Relaxed structures from a DFT study of the bcc Mo(110) / 4 atomic planes of rock-salt TaC(001) / bcc Mo(110) junction

They can include metastable forms and reference structures, such as a clean host or a free molecule. Learned potentials proposed many of the starting structures, and made any amorphous part.

The stack (C20Mo68Ta20), relaxed in r2SCAN under constraints:
108
Lattice="4.4579 0 0 -2.2289 11.07 0 0 0 43" pbc="T T F"
Mo 2.229 0 6.5
Mo 0 1.581 6.5
Mo 2.229 3.163 6.5
Mo 0 4.744 6.5
Mo 2.229 6.326 6.5
Mo 0 7.907 6.5
Mo 2.229 9.489 6.5
Mo 0 0 8.724
Mo 2.229 1.581 8.724
Mo 0 3.163 8.724
Mo 2.229 4.744 8.724
Mo 0 6.326 8.724
Mo 2.229 7.907 8.724
Mo 0 9.489 8.724
Mo 0 1.581 10.912
Mo 2.229 3.185 10.902
Mo 0 11.047 10.906
Mo 0.001 4.756 10.969
Mo 2.23 6.339 10.992
Mo -0.001 7.896 10.994
Mo 2.228 9.478 10.971
Mo 2.229 1.579 13.017
Mo 0.001 3.162 13.119
Mo 2.228 11.068 13.129
Mo 2.23 4.754 13.18
Mo -0.001 9.48 13.183
Mo -0.001 6.317 13.264
Mo 2.23 7.919 13.266
Mo 2.227 0.26 15.186
Mo 2.231 2.892 15.167
Mo 0.001 4.441 15.426
Mo 2.228 9.784 15.442
Mo 2.229 6.266 15.537
Mo -0.001 7.987 15.548
C 2.229 1.578 17.081
Ta 0.001 1.565 17.409
C 0.001 3.85 17.511
Ta 2.23 3.868 17.614
Ta 0 10.359 17.642
C 2.229 10.38 17.551
Ta 0.001 6.046 17.721
C 2.229 6.038 17.661
C 0 8.199 17.699
Ta 2.229 8.195 17.733
C 0 1.573 19.629
Ta 2.23 1.568 19.63
Ta 0.001 3.777 19.721
C 2.23 3.785 19.76
C 0 10.434 19.813
Ta 2.229 10.437 19.769
C 0 6.007 19.883
Ta 2.229 6.017 19.863
Ta 0 8.224 19.896
C 2.229 8.224 19.927
Ta 0.001 1.566 21.933
C 2.23 1.567 21.901
C 0.001 3.783 21.946
Ta 2.229 3.774 21.965
C 2.23 10.427 22.015
Ta 0 6.014 22.108
C 2.229 6.005 22.069
Ta 0.001 10.423 22.06
C 0.001 8.218 22.199
Ta 2.229 8.222 22.199
C 0.001 1.592 24.13
Ta 2.23 1.595 24.095
Ta 0 3.744 24.107
C 2.229 3.753 24.167
Ta 2.229 5.923 24.214
Ta 2.23 10.502 24.186
C 0 5.941 24.317
C 0.001 10.481 24.278
Ta 0 8.226 24.419
C 2.23 8.212 24.748
Mo 0.002 1.803 26.281
Mo 2.229 3.524 26.291
Mo 2.23 0.007 26.386
Mo -0.001 5.35 26.402
Mo 2.231 9.531 26.642
Mo 2.228 6.899 26.661
Mo 0.002 0.31 28.646
Mo 2.229 1.871 28.562
Mo 0.002 3.473 28.564
Mo 2.229 5.037 28.648
Mo 0 6.628 28.709
Mo 0.002 9.792 28.699
Mo 2.23 8.212 28.811
Mo 0.002 1.895 30.834
Mo 2.229 3.452 30.837
Mo 2.231 0.312 30.858
Mo 0 5.035 30.86
Mo 2.23 6.605 30.926
Mo 0.001 8.209 30.917
Mo 2.23 9.814 30.923
Mo 0.001 0.302 33.105
Mo 2.23 1.883 33.105
Mo 0.001 3.465 33.105
Mo 2.23 5.046 33.105
Mo 0.001 6.628 33.105
Mo 2.23 8.209 33.105
Mo 0.001 9.79 33.105
Mo 2.23 0.302 35.329
Mo 0.001 1.883 35.329
Mo 2.23 3.465 35.329
Mo 0.001 5.046 35.329
Mo 2.23 6.628 35.329
Mo 0.001 8.209 35.329
Mo 2.23 9.79 35.329

The stack (C20Mo69Ta20), relaxed in r2SCAN under constraints:
109
Lattice="4.4579 0 0 -2.2289 11.07 0 0 0 43" pbc="T T F"
Mo 2.229 0 6.5
Mo 0 1.581 6.5
Mo 2.229 3.163 6.5
Mo 0 4.744 6.5
Mo 2.229 6.326 6.5
Mo 0 7.907 6.5
Mo 2.229 9.489 6.5
Mo 0 0 8.724
Mo 2.229 1.581 8.724
Mo 0 3.163 8.724
Mo 2.229 4.744 8.724
Mo 0 6.326 8.724
Mo 2.229 7.907 8.724
Mo 0 9.489 8.724
Mo 2.229 0 10.912
Mo 0 1.604 10.903
Mo 2.229 9.466 10.905
Mo 2.23 3.174 10.969
Mo 0.001 4.757 10.993
Mo 2.228 6.314 10.994
Mo -0.001 7.897 10.97
Mo 2.229 11.069 13.017
Mo 2.229 1.581 13.121
Mo -0.001 9.488 13.127
Mo 0.001 3.172 13.181
Mo 2.228 7.9 13.182
Mo 2.228 4.734 13.265
Mo 0.002 6.338 13.267
Mo 0.001 1.313 15.174
Mo 2.228 9.751 15.185
Mo 2.231 2.855 15.429
Mo 0 8.211 15.438
Mo 0.001 4.676 15.534
Mo 2.228 6.405 15.542
C -2.229 11.068 17.084
Ta 0 11.061 17.421
C 2.23 2.265 17.523
C 0 8.8 17.549
Ta 0.001 2.283 17.626
Ta 2.229 8.784 17.641
C 0 4.454 17.662
Ta 2.229 4.458 17.721
Ta 0 6.613 17.73
C 2.229 6.617 17.675
C 0 11.063 19.647
Ta 2.23 2.197 19.739
Ta 2.229 11.058 19.652
C 0.001 2.204 19.779
Ta 0 8.86 19.766
C 2.229 8.854 19.812
Ta 0.001 4.433 19.862
C 2.229 4.425 19.884
C 0 6.643 19.908
Ta 2.229 6.643 19.866
C 2.23 11.059 21.928
Ta 0.001 2.191 21.994
C 2.229 2.204 21.973
C 0 8.851 22.019
Ta 0 11.061 21.96
C 0 4.423 22.074
Ta 2.23 4.426 22.109
C 2.23 6.639 22.146
Ta 2.229 8.854 22.053
Ta 0.001 6.643 22.157
Ta 0 0.016 24.137
Ta 2.23 2.162 24.148
C 2.229 0.009 24.169
C 0 2.177 24.208
Ta 0.001 4.354 24.229
Ta 0 8.913 24.2
C 2.229 4.351 24.333
C 2.229 8.909 24.287
Ta 2.229 6.654 24.392
C 0 6.637 24.545
Mo 2.229 0.18 26.335
Mo 0 1.987 26.346
Mo 2.228 9.545 26.441
Mo 2.229 3.719 26.458
Mo 0 8.018 26.743
Mo 0 5.228 26.772
Mo 2.229 6.627 27.081
Mo 0 0.31 28.669
Mo 2.229 1.87 28.672
Mo 0 3.444 28.785
Mo 0 9.807 28.778
Mo 2.228 4.989 28.969
Mo 0 6.629 29.025
Mo 2.23 8.269 28.956
Mo 2.229 0.318 31.003
Mo 0 1.864 31.006
Mo 2.228 3.426 31.055
Mo -0.001 5.015 31.113
Mo 2.229 6.628 31.138
Mo 0.001 8.241 31.107
Mo 2.23 9.827 31.052
Mo 0 0.301 33.297
Mo 2.229 1.883 33.297
Mo 0 3.464 33.297
Mo 2.229 5.046 33.297
Mo 0 6.627 33.297
Mo 2.229 8.209 33.297
Mo 0 9.79 33.297
Mo 2.229 0.301 35.521
Mo 0 1.883 35.521
Mo 2.229 3.464 35.521
Mo 0 5.046 35.521
Mo 2.229 6.627 35.521
Mo 0 8.209 35.521
Mo 2.229 9.79 35.521

The stack (C20Mo69Ta20), relaxed in r2SCAN under constraints:
109
Lattice="4.4579 0 0 -2.2289 11.07 0 0 0 43" pbc="T T F"
Mo 2.229 0 6.5
Mo 0 1.581 6.5
Mo 2.229 3.163 6.5
Mo 0 4.744 6.5
Mo 2.229 6.326 6.5
Mo 0 7.907 6.5
Mo 2.229 9.489 6.5
Mo 0 0 8.724
Mo 2.229 1.581 8.724
Mo 0 3.163 8.724
Mo 2.229 4.744 8.724
Mo 0 6.326 8.724
Mo 2.229 7.907 8.724
Mo 0 9.489 8.724
Mo 2.229 3.141 10.902
Mo 0 4.744 10.912
Mo 2.23 6.349 10.906
Mo -0.001 1.571 10.97
Mo 0.002 7.917 10.971
Mo 2.23 9.501 10.993
Mo -0.001 11.057 10.992
Mo 2.229 4.746 13.018
Mo -0.001 3.164 13.122
Mo 0.001 6.327 13.129
Mo 2.228 1.573 13.182
Mo 2.231 7.915 13.182
Mo 0.002 0.009 13.262
Mo 0 9.478 13.263
Mo 2.226 3.434 15.174
Mo 2.232 6.065 15.188
Mo -0.001 1.883 15.43
Mo 0.002 7.613 15.438
Mo 2.228 0.06 15.535
Mo 2.231 9.414 15.539
C 2.227 4.748 17.091
Ta -0.001 4.759 17.409
C -0.002 2.477 17.522
Ta 2.227 2.459 17.619
C 0.002 7.014 17.555
Ta 2.231 7.037 17.637
Ta 0.001 0.281 17.717
C 2.231 0.289 17.666
Ta 0.002 9.201 17.729
C 2.231 9.199 17.687
C -0.003 4.751 19.643
Ta 2.225 4.753 19.63
Ta -0.003 2.552 19.73
C 2.225 2.543 19.776
Ta 0.006 6.947 19.772
C 2.234 6.957 19.814
C 0.005 0.323 19.884
Ta 2.236 0.321 19.869
C 0.009 9.172 19.911
Ta 2.239 9.169 19.893
C 2.213 4.757 21.924
C -0.014 2.541 21.97
Ta 2.21 2.55 21.993
Ta -0.022 4.758 21.964
C 0.011 6.957 22.013
Ta 0.013 0.315 22.115
C 2.244 0.327 22.068
Ta 2.236 6.963 22.067
Ta 0.034 9.17 22.121
C 2.25 9.175 22.119
Ta -0.052 2.577 24.144
Ta 2.175 4.729 24.136
Ta 2.247 0.397 24.221
C 2.163 2.561 24.208
C -0.069 4.742 24.17
Ta 0.006 6.897 24.197
C 2.213 6.908 24.323
Ta 2.393 9.167 24.301
C -0.003 0.389 24.38
C 0.157 9.183 24.926
Mo -0.193 4.556 26.339
Mo 2.032 2.784 26.355
Mo 4.151 1.136 26.533
Mo 1.938 6.202 26.497
Mo -0.454 7.755 26.727
Mo -0.474 10.643 26.736
Mo 1.684 9.204 26.876
Mo -0.326 2.882 28.689
Mo 1.904 4.458 28.683
Mo 1.863 1.322 28.797
Mo -0.361 6.014 28.789
Mo 1.814 7.592 28.88
Mo -0.46 9.203 28.947
Mo 1.807 10.812 28.891
Mo 4.085 1.325 31.033
Mo 1.869 2.89 30.99
Mo -0.36 4.446 30.988
Mo 1.857 6.011 31.031
Mo -0.392 7.597 31.066
Mo 1.823 9.202 31.081
Mo -0.394 10.808 31.068
Mo 1.851 1.296 33.264
Mo -0.378 2.878 33.264
Mo 1.851 4.459 33.264
Mo -0.378 6.04 33.264
Mo 1.851 7.622 33.264
Mo -0.378 9.203 33.264
Mo 1.851 10.785 33.264
Mo 4.08 1.296 35.488
Mo 1.851 2.878 35.488
Mo -0.378 4.459 35.488
Mo 1.851 6.04 35.488
Mo -0.378 7.622 35.488
Mo 1.851 9.203 35.488
Mo -0.378 10.785 35.488

The stack (C20Mo69Ta20), relaxed in r2SCAN under constraints:
109
Lattice="4.4579 0 0 -2.2289 11.07 0 0 0 43" pbc="T T F"
Mo 2.229 0 6.5
Mo 0 1.581 6.5
Mo 2.229 3.163 6.5
Mo 0 4.744 6.5
Mo 2.229 6.326 6.5
Mo 0 7.907 6.5
Mo 2.229 9.489 6.5
Mo 0 0 8.724
Mo 2.229 1.581 8.724
Mo 0 3.163 8.724
Mo 2.229 4.744 8.724
Mo 0 6.326 8.724
Mo 2.229 7.907 8.724
Mo 0 9.489 8.724
Mo 0.028 1.581 10.905
Mo 2.245 3.187 10.917
Mo 0.013 11.044 10.92
Mo -0.004 4.774 10.954
Mo 2.212 6.34 10.997
Mo -0.018 7.896 11
Mo 2.221 9.46 10.956
Mo 2.312 1.58 13.036
Mo 0.044 3.191 13.094
Mo -2.191 11.041 13.104
Mo 2.217 4.77 13.19
Mo -0.016 9.464 13.198
Mo -0.051 6.33 13.297
Mo 2.178 7.906 13.304
Mo 0.167 1.585 15.106
Mo 2.322 3.021 15.246
Mo 2.308 0.137 15.258
Mo -0.072 4.581 15.459
Mo 2.147 9.655 15.487
Mo 2.052 6.233 15.63
Mo -0.181 8.007 15.646
C 1.707 1.567 17.084
C -0.361 3.846 17.609
Ta 3.926 1.55 17.682
C 1.875 10.362 17.661
Ta 1.847 3.852 17.76
Ta -0.316 6.034 17.84
C 1.928 6.018 17.777
C -0.3 8.196 17.814
Ta 1.916 8.185 17.848
Ta -0.375 10.352 17.786
Ta 1.826 1.554 19.853
C 4.066 1.56 19.863
Ta -0.38 3.77 19.867
C 1.846 3.783 19.913
Ta 1.852 10.418 19.917
C -0.355 5.997 20.013
Ta 1.878 6.009 19.99
Ta -0.348 8.215 20.02
C -0.379 10.414 19.969
C 1.875 8.212 20.059
C 1.852 1.556 22.07
Ta 4.08 1.555 22.09
C -0.374 3.777 22.097
Ta 1.854 3.774 22.114
C 1.864 5.998 22.206
Ta -0.375 10.404 22.211
C 1.856 10.413 22.168
Ta -0.366 6.007 22.252
C -0.365 8.206 22.34
Ta 1.863 8.209 22.352
Ta 1.859 1.587 24.254
C 4.087 1.585 24.295
Ta -0.37 3.736 24.264
C 1.859 3.744 24.316
Ta 1.859 10.492 24.343
Ta 1.862 5.915 24.361
C -0.37 10.47 24.427
C -0.367 5.932 24.46
Ta -0.367 8.213 24.572
C 1.862 8.203 24.891
Mo 4.09 1.799 26.442
Mo 1.861 3.516 26.447
Mo -0.368 11.068 26.543
Mo -0.369 5.339 26.552
Mo 1.861 6.89 26.808
Mo 1.863 9.52 26.795
Mo 1.86 1.863 28.719
Mo -0.365 3.464 28.72
Mo 4.092 0.3 28.8
Mo 1.862 5.029 28.8
Mo -0.366 6.62 28.859
Mo -0.366 9.782 28.852
Mo 1.864 8.201 28.965
Mo 1.862 0.303 31.011
Mo -0.368 1.886 30.989
Mo 1.86 3.442 30.99
Mo -0.369 5.026 31.011
Mo 1.861 6.596 31.08
Mo -0.368 8.2 31.069
Mo 1.862 9.805 31.077
Mo 4.087 0.293 33.258
Mo 1.858 1.874 33.258
Mo -0.371 3.455 33.258
Mo 1.858 5.037 33.258
Mo -0.371 6.618 33.258
Mo 1.858 8.2 33.258
Mo -0.371 9.781 33.258
Mo 1.858 0.293 35.482
Mo -0.371 1.874 35.482
Mo 1.858 3.455 35.482
Mo -0.371 5.037 35.482
Mo 1.858 6.618 35.482
Mo -0.371 8.2 35.482
Mo 1.858 9.781 35.482

The stack (C20Mo70Ta20), relaxed in r2SCAN under constraints:
110
Lattice="4.4579 0 0 -2.2289 11.07 0 0 0 43" pbc="T T F"
Mo 2.229 0 6.5
Mo 0 1.581 6.5
Mo 2.229 3.163 6.5
Mo 0 4.744 6.5
Mo 2.229 6.326 6.5
Mo 0 7.907 6.5
Mo 2.229 9.489 6.5
Mo 0 0 8.724
Mo 2.229 1.581 8.724
Mo 0 3.163 8.724
Mo 2.229 4.744 8.724
Mo 0 6.326 8.724
Mo 2.229 7.907 8.724
Mo 0 9.489 8.724
Mo 2.229 0 10.883
Mo 0.001 1.612 10.908
Mo 2.228 9.456 10.912
Mo 2.23 3.201 10.966
Mo 0 4.763 11.015
Mo 2.229 6.308 11.017
Mo -0.001 7.87 10.967
Mo 0 -0.001 12.996
Mo 2.229 1.639 13.054
Mo -0.001 9.429 13.061
Mo 0 3.182 13.237
Mo 2.229 7.891 13.241
Mo 2.228 4.756 13.35
Mo 0.001 6.317 13.354
Mo 2.229 0 14.942
Mo 0 1.397 15.256
Mo 2.229 9.676 15.271
Mo 2.228 2.905 15.566
Mo 0 8.162 15.573
Mo 0 4.63 15.672
Mo 2.229 6.449 15.68
C 2.228 11.066 17.494
Ta -0.001 11.057 17.635
C 2.228 2.274 17.702
C 0 8.793 17.73
Ta -0.001 2.27 17.804
C 0 4.451 17.812
C 2.229 6.621 17.824
Ta 2.229 8.796 17.82
Ta 2.228 4.46 17.873
Ta 0 6.614 17.881
Ta 2.228 2.206 19.932
C -0.001 11.064 19.894
Ta 2.228 11.058 19.887
C 0 2.207 19.966
Ta 0 4.438 20.025
C 2.229 4.426 20.049
Ta 2.229 6.641 20.027
Ta -0.001 8.852 19.963
C 2.228 8.852 20
C 0 6.643 20.072
C 2.229 11.06 22.141
Ta 0 2.196 22.188
C 2.228 2.207 22.164
C -0.001 4.426 22.247
C 0 8.852 22.212
Ta 2.229 8.852 22.25
Ta -0.001 11.062 22.185
Ta 2.229 4.427 22.28
Ta 0 6.646 22.326
C 2.229 6.64 22.319
Ta -0.001 0.02 24.331
Ta 2.229 2.174 24.339
C 2.229 0.012 24.389
C 0 2.183 24.4
Ta 0 4.363 24.409
Ta -0.001 8.907 24.393
C 2.229 4.359 24.511
C 2.228 8.91 24.482
Ta 2.229 6.647 24.578
C 0 6.637 24.718
Mo 2.228 0.185 26.532
Mo 0 2.004 26.54
Mo 2.229 3.728 26.647
Mo 2.228 9.542 26.64
Mo -0.001 8.028 26.942
Mo -0.001 5.236 26.957
Mo 2.228 6.633 27.271
Mo -0.001 0.317 28.859
Mo 2.229 1.877 28.863
Mo -0.001 3.452 28.975
Mo -0.001 9.813 28.972
Mo 2.228 4.995 29.159
Mo -0.001 6.634 29.216
Mo 2.229 8.274 29.152
Mo 2.228 0.325 31.196
Mo 0 1.871 31.198
Mo 2.227 3.433 31.247
Mo 2.229 9.834 31.246
Mo -0.002 5.021 31.305
Mo 2.228 6.633 31.33
Mo 0 8.247 31.301
Mo -0.001 0.308 33.489
Mo 2.228 1.889 33.489
Mo -0.001 3.471 33.489
Mo 2.228 5.052 33.489
Mo -0.001 6.633 33.489
Mo 2.228 8.215 33.489
Mo -0.001 9.796 33.489
Mo 2.228 0.308 35.713
Mo -0.001 1.889 35.713
Mo 2.228 3.471 35.713
Mo -0.001 5.052 35.713
Mo 2.228 6.633 35.713
Mo -0.001 8.215 35.713
Mo 2.228 9.796 35.713

The stack (C20Mo67Ta20), relaxed in r2SCAN under constraints:
107
Lattice="4.4579 0 0 -2.2289 11.07 0 0 0 43" pbc="T T F"
Mo 2.229 0 6.5
Mo 0 1.581 6.5
Mo 2.229 3.163 6.5
Mo 0 4.744 6.5
Mo 2.229 6.326 6.5
Mo 0 7.907 6.5
Mo 2.229 9.489 6.5
Mo 0 0 8.724
Mo 2.229 1.581 8.724
Mo 0 3.163 8.724
Mo 2.229 4.744 8.724
Mo 0 6.326 8.724
Mo 2.229 7.907 8.724
Mo 0 9.489 8.724
Mo 0 1.581 10.912
Mo 2.229 3.186 10.904
Mo 0 11.047 10.904
Mo 0.001 4.755 10.97
Mo 2.23 6.338 10.993
Mo -0.001 7.895 10.993
Mo 2.228 9.478 10.97
Mo 2.229 1.581 13.017
Mo 0.001 3.164 13.124
Mo 2.228 11.069 13.124
Mo 2.23 4.754 13.183
Mo -0.001 9.479 13.183
Mo -0.001 6.317 13.264
Mo 2.23 7.916 13.264
Mo 2.227 0.266 15.177
Mo 2.231 2.896 15.177
Mo 0.001 4.449 15.434
Mo 2.228 9.784 15.434
Mo 2.229 6.261 15.542
Mo 0 7.972 15.542
C 2.229 1.581 17.086
Ta 0 1.581 17.4
C 0 3.853 17.53
C 2.229 10.38 17.53
Ta 2.229 3.874 17.623
Ta 0 10.359 17.623
Ta 0 6.044 17.728
C 2.228 6.037 17.689
C 0 8.196 17.689
Ta 2.229 8.189 17.728
C 0 1.581 19.624
Ta 2.229 1.581 19.614
Ta 0 3.789 19.742
Ta 2.229 10.444 19.742
C 2.229 3.792 19.781
C 0 10.441 19.781
C 0 6.008 19.902
Ta 2.229 6.015 19.896
Ta 0 8.218 19.896
C 2.229 8.225 19.902
Ta 0 1.581 21.94
C 2.229 1.581 21.901
C 0 3.795 21.974
Ta 2.229 3.788 22.013
Ta 0 10.445 22.013
C 2.229 10.438 21.974
Ta 0 6.001 22.148
C 2.229 6.011 22.148
C 0 8.222 22.148
Ta 2.229 8.232 22.148
C 0 1.581 24.118
Ta 2.229 1.581 24.111
Ta 0 3.743 24.138
Ta 2.229 10.49 24.138
C 2.229 3.76 24.182
C 0 10.473 24.182
Ta 2.229 5.993 24.317
Ta 0 8.24 24.317
C 0 5.988 24.476
C 2.229 8.245 24.476
Mo 0 1.582 26.239
Mo 2.229 3.496 26.281
Mo 0 10.737 26.281
Mo -0.001 5.117 26.437
Mo 2.23 9.115 26.437
Mo 2.229 1.581 28.429
Mo 0.001 3.181 28.485
Mo 2.228 4.812 28.544
Mo 0.001 9.421 28.544
Mo 2.227 11.052 28.485
Mo 0 6.336 28.628
Mo 2.229 7.897 28.628
Mo 2.229 0.005 30.718
Mo 0 1.581 30.699
Mo 2.229 3.158 30.718
Mo 0 4.727 30.758
Mo 2.228 6.321 30.786
Mo 0 7.912 30.786
Mo 2.229 9.506 30.758
Mo 0 0 32.969
Mo 2.229 1.581 32.969
Mo 0 3.163 32.969
Mo 2.229 4.744 32.969
Mo 0 6.326 32.969
Mo 2.229 7.907 32.969
Mo 0 9.489 32.969
Mo 2.229 0 35.193
Mo 0 1.581 35.193
Mo 2.229 3.163 35.193
Mo 0 4.744 35.193
Mo 2.229 6.326 35.193
Mo 0 7.907 35.193
Mo 2.229 9.489 35.193

One of the parted halves (C20Mo34Ta20), relaxed in r2SCAN with the first 14 atoms held:
74
Lattice="4.4579 0 0 -2.2289 11.07 0 0 0 43" pbc="T T F"
Mo 2.229 0 6.5
Mo 0 1.581 6.5
Mo 2.229 3.163 6.5
Mo 0 4.744 6.5
Mo 2.229 6.326 6.5
Mo 0 7.907 6.5
Mo 2.229 9.489 6.5
Mo 0 0 8.724
Mo 2.229 1.581 8.724
Mo 0 3.163 8.724
Mo 2.229 4.744 8.724
Mo 0 6.326 8.724
Mo 2.229 7.907 8.724
Mo 0 9.489 8.724
Mo 0 1.581 10.915
Mo 2.229 3.186 10.905
Mo 0 11.046 10.905
Mo 0.001 4.755 10.971
Mo 2.23 6.338 10.995
Mo -0.001 7.894 10.995
Mo 2.228 9.478 10.971
Mo 2.229 1.581 13.02
Mo 4.456 -0.001 13.126
Mo 0.002 3.163 13.125
Mo 2.23 4.754 13.183
Mo -0.001 9.478 13.182
Mo -0.002 6.313 13.265
Mo 2.231 7.918 13.265
Mo 2.228 0.267 15.184
Mo 2.23 2.894 15.184
Mo 0.001 4.42 15.439
Mo 2.228 9.811 15.439
Mo 2.229 6.252 15.532
Mo 0 7.979 15.532
C 2.229 1.58 17.096
Ta 0 1.58 17.362
C 0.001 3.835 17.581
Ta 2.229 3.871 17.629
Ta -0.001 10.359 17.629
C 2.228 10.396 17.581
Ta 0 6.033 17.702
C 2.229 6.032 17.678
C 0 8.199 17.679
Ta 2.229 8.198 17.702
C 0 1.58 19.643
Ta 2.229 1.58 19.758
Ta 0 3.773 19.809
C 2.229 3.783 19.786
C 0 10.448 19.786
Ta 2.229 10.458 19.81
C 0 6.007 19.861
Ta 2.229 6.01 19.893
Ta 0 8.221 19.893
C 2.229 8.223 19.861
Ta 0 1.58 21.993
C 2.229 1.58 21.993
C -0.001 3.79 22.037
Ta 2.228 3.79 22
Ta 0 10.44 22
C 2.229 10.44 22.037
Ta 0 5.999 22.068
C 2.228 6.002 22.105
C 0 8.228 22.105
Ta 2.229 8.232 22.068
Ta 2.229 1.58 24.097
Ta -0.001 3.786 24.132
Ta 2.23 10.444 24.133
Ta 2.229 6.005 24.182
Ta 0 8.225 24.182
C 0 1.58 24.282
C 2.229 3.781 24.331
C 0 10.45 24.331
C 0 6.001 24.382
C 2.229 8.229 24.382

One of the parted halves (Mo35), relaxed in r2SCAN with the first 14 atoms held:
35
Lattice="4.4579 0 0 -2.2289 11.07 0 0 0 43" pbc="T T F"
Mo 0.001 0.302 33.105
Mo 2.23 1.883 33.105
Mo 0.001 3.465 33.105
Mo 2.23 5.046 33.105
Mo 0.001 6.628 33.105
Mo 2.23 8.209 33.105
Mo 0.001 9.79 33.105
Mo 2.23 0.302 35.329
Mo 0.001 1.883 35.329
Mo 2.23 3.465 35.329
Mo 0.001 5.046 35.329
Mo 2.23 6.628 35.329
Mo 0.001 8.209 35.329
Mo 2.23 9.79 35.329
Mo 2.23 0.302 26.527
Mo 0.001 1.883 26.527
Mo 2.229 3.464 26.526
Mo 0 5.046 26.527
Mo 2.23 6.628 26.526
Mo 0 8.209 26.526
Mo 2.229 9.79 26.526
Mo 0.001 0.301 28.642
Mo 2.229 1.883 28.641
Mo 0 3.464 28.641
Mo 2.229 5.045 28.642
Mo 0 6.627 28.641
Mo 2.229 8.208 28.641
Mo 0.001 9.79 28.642
Mo 2.23 0.302 30.879
Mo 0.001 1.883 30.879
Mo 2.23 3.465 30.879
Mo 0.001 5.046 30.879
Mo 2.23 6.628 30.879
Mo 0.001 8.209 30.879
Mo 2.23 9.79 30.879
